Relaxed surfaces of Ga3NiCu (P3m1)

Miller indices refer to the conventional cell with roughly a = 4.1 Å, c = 4.9 Å. A slab's termination, or an adsorbate's site, needn't be the most stable one. Unless it was free, the lattice is the bulk crystal's, which may come from another functional.

A (11-20) slab (4 Cu, 12 Ga and 4 Ni atoms), relaxed in r2SCAN:
20
Lattice="4.8659 0 0 0 7.0901 0 0 0 20.2802" pbc="T T F"
Ga 0.088 7.077 6.919
Ga 1.575 2.429 6.995
Ga 2.953 4.734 6.996
Cu 4.03 2.339 7.084
Ni 0.5 4.742 7.169
Ga 2.896 1.179 9.035
Ga 0.026 3.516 9.1
Ga 1.592 5.91 9.082
Ni 0.476 1.14 9.168
Cu 4.004 5.928 9.166
Cu 4.004 2.383 11.114
Ni 0.476 4.685 11.112
Ga 1.592 2.365 11.198
Ga 2.896 4.724 11.245
Ga 0.026 7.062 11.18
Ni 0.5 1.197 13.112
Cu 4.03 5.885 13.196
Ga 2.953 1.189 13.284
Ga 1.575 5.975 13.286
Ga 0.088 3.532 13.361

A (11-20) slab with H added as an adsorbate (8 Cu, 24 Ga, 1 H and 8 Ni atoms), relaxed in r2SCAN with the first 20 atoms held:
41
Lattice="4.8659 7.0901 0 -4.8659 7.0901 0 0 0 20.2802" pbc="T T F"
Ga 1.575 2.429 5.745
Ga -1.913 4.734 5.746
Ga 2.953 4.734 5.746
Ga -4.778 7.077 5.669
Ga 0.088 7.077 5.669
Ga 1.575 9.52 5.745
Cu -0.836 2.339 5.834
Cu -0.836 9.43 5.834
Ni 0.5 4.742 5.919
Ni 0.5 11.833 5.919
Ga 0.026 3.516 7.85
Ga -3.274 5.91 7.832
Ga 1.592 5.91 7.832
Ga -1.97 8.27 7.785
Ga 2.896 8.27 7.785
Ga 0.026 10.607 7.85
Ni 0.476 1.14 7.918
Cu -0.862 5.928 7.916
Cu 4.004 5.928 7.916
Ni 0.476 8.23 7.918
Cu -0.856 2.367 9.874
Ga 1.597 2.37 9.881
Ga -1.972 4.725 9.948
Ni 0.481 4.679 9.875
Ga 0.087 7.056 9.921
Ga 1.598 9.449 9.946
Cu -0.864 9.478 9.892
Ni 0.48 11.779 9.861
Ga 2.903 4.743 10.002
Ga -4.815 7.075 9.952
Ni 0.526 1.282 11.906
Ni 0.505 8.291 11.87
Ga -3.308 5.921 12.007
Cu -0.852 5.904 11.957
Cu 4.023 5.898 11.957
Ga -1.89 8.23 11.999
Ga -0.078 3.569 12.071
Ga 1.566 5.983 12.051
Ga 2.953 8.289 12.067
Ga 0.113 10.624 12.119
H -3.344 8.988 12.929

A (11-20) slab with H added as an adsorbate (8 Cu, 24 Ga, 1 H and 8 Ni atoms), relaxed in r2SCAN with the first 20 atoms held:
41
Lattice="4.8659 7.0901 0 -4.8659 7.0901 0 0 0 20.2802" pbc="T T F"
Ga 1.575 2.429 5.745
Ga -1.913 4.734 5.746
Ga 2.953 4.734 5.746
Ga -4.778 7.077 5.669
Ga 0.088 7.077 5.669
Ga 1.575 9.52 5.745
Cu -0.836 2.339 5.834
Cu -0.836 9.43 5.834
Ni 0.5 4.742 5.919
Ni 0.5 11.833 5.919
Ga 0.026 3.516 7.85
Ga -3.274 5.91 7.832
Ga 1.592 5.91 7.832
Ga -1.97 8.27 7.785
Ga 2.896 8.27 7.785
Ga 0.026 10.607 7.85
Ni 0.476 1.14 7.918
Cu -0.862 5.928 7.916
Cu 4.004 5.928 7.916
Ni 0.476 8.23 7.918
Cu -0.864 2.353 9.882
Ga -1.946 4.688 9.908
Ni 0.478 4.677 9.889
Ga -4.825 7.06 9.918
Ga 0.042 7.057 9.928
Cu -0.876 9.472 9.88
Ga 1.567 9.459 9.9
Ni 0.478 11.784 9.9
Ga 1.582 2.347 9.963
Ga 2.897 4.736 10.014
Ni 0.439 1.146 11.931
Cu -0.82 5.87 11.935
Ni 0.474 8.281 11.869
Ga -3.244 5.846 11.975
Cu 4.047 5.898 11.994
Ga -1.935 8.242 12.028
Ga 2.889 8.368 11.99
Ga 0.097 3.518 12.144
Ga 1.584 5.991 12.064
Ga 0.089 10.594 12.137
H -4.725 7.043 12.946

A (11-20) slab with H added as an adsorbate (8 Cu, 24 Ga, 1 H and 8 Ni atoms), relaxed in r2SCAN with the first 20 atoms held:
41
Lattice="4.8659 7.0901 0 -4.8659 7.0901 0 0 0 20.2802" pbc="T T F"
Ga 1.575 2.429 5.745
Ga -1.913 4.734 5.746
Ga 2.953 4.734 5.746
Ga -4.778 7.077 5.669
Ga 0.088 7.077 5.669
Ga 1.575 9.52 5.745
Cu -0.836 2.339 5.834
Cu -0.836 9.43 5.834
Ni 0.5 4.742 5.919
Ni 0.5 11.833 5.919
Ga 0.026 3.516 7.85
Ga -3.274 5.91 7.832
Ga 1.592 5.91 7.832
Ga -1.97 8.27 7.785
Ga 2.896 8.27 7.785
Ga 0.026 10.607 7.85
Ni 0.476 1.14 7.918
Cu -0.862 5.928 7.916
Cu 4.004 5.928 7.916
Ni 0.476 8.23 7.918
Cu -0.862 9.484 9.848
Cu -0.866 2.385 9.89
Ga 1.592 2.353 9.888
Ga -1.972 4.724 9.886
Ni 0.457 4.679 9.89
Ga 0.01 7.056 9.94
Ga 4.812 7.07 9.913
Ni 0.488 11.779 9.913
Ga 2.884 4.731 9.994
Ga 1.587 9.437 9.963
Ni 0.53 1.162 11.855
Ni 0.487 8.27 11.871
Cu -0.832 5.809 11.966
Cu 4.001 5.868 11.959
Ga -3.344 5.987 11.98
Ga -1.911 8.337 11.992
Ga 2.964 8.264 12.036
Ga 0.236 3.495 12.094
Ga 1.567 5.984 12.072
Ga 0.006 10.596 12.113
H -2.052 5.331 12.934
